Relaxed structures: P4/mmm CoPt(001) on Fm-3m ZrO2(111)

5 cells of CoPt(001) on 3 of ZrO2(111), with [110] along [10-1]; the film is strained by −1.2% and −4.9% in the plane and +3.4% along its normal. The learned potential PET-MAD placed the film on the substrate, for up to three pairs of terminations. DFT then relaxed up to 6 Å on each side of the interface, with the rest of the substrate held and the rest of the film rigid, and the same atoms of each slab alone.

The interface (20 Co, 42 O, 20 Pt and 21 Zr atoms), relaxed in r2SCAN+rVV10:
103
Lattice="3.5926 0 0 -1.7963 9.3339 0 0 0 48" pbc="T T F"
O 0.003 2.074 6.914
O 1.799 5.186 6.914
O 0.003 8.297 6.914
Zr 1.795 3.103 7.709
Zr -0.002 6.214 7.709
Zr 1.795 9.326 7.709
O 1.798 1.035 8.448
O 0.002 4.146 8.448
O 1.798 7.258 8.448
O 1.797 3.109 9.856
O 0.001 6.221 9.856
O -1.796 9.332 9.856
Zr 1.792 1.035 10.602
Zr -0.004 4.146 10.602
Zr 1.792 7.257 10.602
O 0.001 2.072 11.331
O 1.797 5.184 11.331
O 0.001 8.295 11.331
O 1.796 1.037 12.801
O 0 4.148 12.801
O 1.796 7.26 12.801
Zr 0 2.074 13.534
Zr 1.796 5.186 13.534
Zr 0 8.297 13.534
O 0 0 14.267
O 1.796 3.111 14.267
O 0 6.223 14.267
O 0 2.074 15.734
O 1.796 5.186 15.734
O 0 8.297 15.734
Zr 0 0 16.467
Zr 1.796 3.111 16.467
Zr 0 6.223 16.467
O 1.796 1.037 17.201
O 0 4.148 17.201
O 1.796 7.26 17.201
O 0 0 18.667
O 1.796 3.111 18.667
O 0 6.223 18.667
Zr 1.796 1.037 19.401
Zr 0 4.148 19.401
Zr 1.796 7.26 19.401
O 0 2.074 20.134
O 1.796 5.186 20.134
O 0 8.297 20.134
O 1.8 1.012 21.569
O -0.003 4.157 21.605
O 1.8 7.281 21.618
Zr -0.007 2.079 22.334
Zr 1.796 5.164 22.332
Zr 0.007 8.322 22.321
O 1.788 3.049 23.037
O 0.015 0.061 23.089
O 0.001 6.228 23.058
O 1.794 5.093 24.483
O 0.033 8.335 24.488
O -0.02 2.149 24.622
Zr 0.018 6.239 25.192
Zr 1.726 3.123 25.326
Zr -1.731 9.316 25.259
O 1.861 7.215 25.867
O 1.748 0.966 26.127
O -0.003 4.317 26.18
Co 0.789 1.768 27.795
Co 2.577 3.549 27.847
Co 0.726 5.395 27.833
Co -1.116 7.309 27.768
Co 0.709 9.214 27.793
Pt 0.711 7.309 29.643
Pt 2.543 1.708 29.698
Pt 0.753 3.565 29.736
Pt 2.524 5.444 29.692
Pt -1.077 9.171 29.693
Co 0.739 1.695 31.625
Co 2.536 3.581 31.634
Co 0.735 5.45 31.613
Co -1.063 7.311 31.599
Co 0.726 9.172 31.608
Pt 2.532 1.707 33.527
Pt 0.735 3.574 33.527
Pt 2.532 5.441 33.527
Pt 0.735 7.308 33.527
Pt -1.061 9.174 33.527
Co 0.735 1.707 35.445
Co 2.532 3.574 35.445
Co 0.735 5.441 35.445
Co -1.061 7.308 35.445
Co 0.735 9.174 35.445
Pt 2.532 1.707 37.363
Pt 0.735 3.574 37.363
Pt 2.532 5.441 37.363
Pt 0.735 7.308 37.363
Pt -1.061 9.174 37.363
Co 0.735 1.707 39.281
Co 2.532 3.574 39.281
Co 0.735 5.441 39.281
Co -1.061 7.308 39.281
Co 0.735 9.174 39.281
Pt 2.532 1.707 41.199
Pt 0.735 3.574 41.199
Pt 2.532 5.441 41.199
Pt 0.735 7.308 41.199
Pt -1.061 9.174 41.199

The strained slab of P4/mmm CoPt(001) alone (20 Co and 20 Pt atoms), relaxed in r2SCAN+rVV10:
40
Lattice="3.5926 0 0 -1.7963 9.3339 0 0 0 26.88" pbc="T T F"
Co 0.765 1.706 6.772
Co 2.561 3.573 6.772
Co 0.765 5.439 6.772
Co -1.031 7.306 6.772
Co 0.765 9.173 6.772
Pt 2.561 1.706 8.656
Pt 0.765 3.573 8.656
Pt -1.031 5.439 8.656
Pt 0.765 7.306 8.656
Pt -1.031 9.173 8.656
Co 0.765 1.706 10.564
Co 2.561 3.573 10.564
Co 0.765 5.439 10.564
Co -1.031 7.306 10.564
Co 0.765 9.173 10.564
Pt 2.562 1.706 12.481
Pt 0.765 3.573 12.481
Pt -1.031 5.439 12.481
Pt 0.765 7.306 12.481
Pt -1.031 9.173 12.481
Co 0.765 1.706 14.399
Co 2.561 3.573 14.399
Co 0.765 5.439 14.399
Co -1.031 7.306 14.399
Co 0.765 9.173 14.399
Pt 2.562 1.706 16.317
Pt 0.765 3.573 16.317
Pt -1.031 5.439 16.317
Pt 0.765 7.306 16.317
Pt -1.031 9.173 16.317
Co 0.765 1.706 18.235
Co 2.561 3.573 18.235
Co 0.765 5.439 18.235
Co -1.031 7.306 18.235
Co 0.765 9.173 18.235
Pt 2.562 1.706 20.153
Pt 0.765 3.573 20.153
Pt -1.031 5.439 20.153
Pt 0.765 7.306 20.153
Pt -1.031 9.173 20.153

The interface (20 Co, 42 O, 20 Pt and 21 Zr atoms), relaxed in r2SCAN+rVV10:
103
Lattice="3.5926 0 0 -1.7963 9.3339 0 0 0 48" pbc="T T F"
O 0.003 2.074 6.666
O 1.799 5.186 6.666
O 0.003 8.297 6.666
Zr 1.795 3.103 7.461
Zr -0.002 6.214 7.461
Zr 1.795 9.326 7.461
O 1.798 1.035 8.201
O 0.002 4.146 8.201
O 1.798 7.258 8.201
O 1.797 3.109 9.608
O 0.001 6.221 9.608
O -1.796 9.332 9.608
Zr 1.792 1.035 10.354
Zr -0.004 4.146 10.354
Zr 1.792 7.257 10.354
O 0.001 2.072 11.083
O 1.797 5.184 11.083
O 0.001 8.295 11.083
O 1.796 1.037 12.553
O 0 4.148 12.553
O 1.796 7.26 12.553
Zr 0 2.074 13.286
Zr 1.796 5.186 13.286
Zr 0 8.297 13.286
O 0 0 14.019
O 1.796 3.111 14.019
O 0 6.223 14.019
O 0 2.074 15.486
O 1.796 5.186 15.486
O 0 8.297 15.486
Zr 0 0 16.219
Zr 1.796 3.111 16.219
Zr 0 6.223 16.219
O 1.796 1.037 16.953
O 0 4.148 16.953
O 1.796 7.26 16.953
O 0 0 18.419
O 1.796 3.111 18.419
O 0 6.223 18.419
Zr 1.796 1.037 19.153
Zr 0 4.148 19.153
Zr 1.796 7.26 19.153
O 0 2.074 19.886
O 1.796 5.186 19.886
O 0 8.297 19.886
O -0.001 4.113 21.343
O 1.795 7.255 21.341
O 1.796 1.084 21.398
Zr 0 2.096 22.096
Zr 1.796 5.2 22.102
Zr -0.001 8.268 22.08
O 0.001 6.188 22.792
O 1.796 9.29 22.8
O 1.796 3.197 22.904
O 0 2.004 24.219
O 0 8.251 24.232
O 1.796 5.343 24.328
Zr 1.795 9.326 24.923
Zr 1.797 3.108 25.022
Zr 0 6.218 25.057
O 0.001 4.098 25.574
O 1.796 1.011 25.715
O 1.797 7.388 25.833
Pt 1.796 0.492 27.967
Pt 1.798 7.903 27.978
Pt 0.001 2.346 28.096
Pt 1.796 4.198 28.086
Pt 0.001 6.047 28.106
Co 0.001 0.416 29.849
Co 1.797 2.297 29.917
Co -0.001 4.191 29.919
Co 1.798 6.114 29.934
Co 0.001 7.996 29.851
Pt 1.797 0.467 31.831
Pt 0.001 2.331 31.832
Pt 1.797 4.2 31.835
Pt 0.001 6.07 31.83
Pt 1.797 7.935 31.827
Co 0.001 0.468 33.733
Co 1.797 2.334 33.733
Co 0.001 4.201 33.733
Co 1.797 6.068 33.733
Co 0.001 7.935 33.733
Pt 1.797 0.468 35.651
Pt 0.001 2.334 35.651
Pt 1.797 4.201 35.651
Pt 0.001 6.068 35.651
Pt 1.797 7.935 35.651
Co 0.001 0.468 37.569
Co 1.797 2.334 37.569
Co 0.001 4.201 37.569
Co 1.797 6.068 37.569
Co 0.001 7.935 37.569
Pt 1.797 0.468 39.487
Pt 0.001 2.334 39.487
Pt 1.797 4.201 39.487
Pt 0.001 6.068 39.487
Pt 1.797 7.935 39.487
Co 0.001 0.468 41.405
Co 1.797 2.334 41.405
Co 0.001 4.201 41.405
Co 1.797 6.068 41.405
Co 0.001 7.935 41.405

The strained slab of P4/mmm CoPt(001) alone (20 Co and 20 Pt atoms), relaxed in r2SCAN+rVV10:
40
Lattice="3.5926 0 0 -1.7963 9.3339 0 0 0 26.88" pbc="T T F"
Pt 1.793 0.471 6.788
Pt -0.004 2.338 6.788
Pt 1.793 4.205 6.788
Pt -0.004 6.071 6.788
Pt 1.793 7.938 6.788
Co -0.004 0.471 8.634
Co 1.793 2.338 8.634
Co -0.004 4.205 8.634
Co 1.792 6.071 8.634
Co -0.004 7.938 8.634
Pt 1.792 0.471 10.575
Pt -0.004 2.338 10.575
Pt 1.792 4.205 10.575
Pt -0.004 6.071 10.575
Pt 1.792 7.938 10.575
Co -0.004 0.471 12.481
Co 1.792 2.338 12.481
Co -0.004 4.205 12.481
Co 1.792 6.071 12.481
Co -0.004 7.938 12.481
Pt 1.792 0.471 14.399
Pt -0.004 2.338 14.399
Pt 1.792 4.205 14.399
Pt -0.004 6.071 14.399
Pt 1.792 7.938 14.399
Co -0.004 0.471 16.317
Co 1.792 2.338 16.317
Co -0.004 4.205 16.317
Co 1.792 6.071 16.317
Co -0.004 7.938 16.317
Pt 1.792 0.471 18.235
Pt -0.004 2.338 18.235
Pt 1.792 4.205 18.235
Pt -0.004 6.071 18.235
Pt 1.792 7.938 18.235
Co -0.004 0.471 20.153
Co 1.792 2.338 20.153
Co -0.004 4.205 20.153
Co 1.792 6.071 20.153
Co -0.004 7.938 20.153
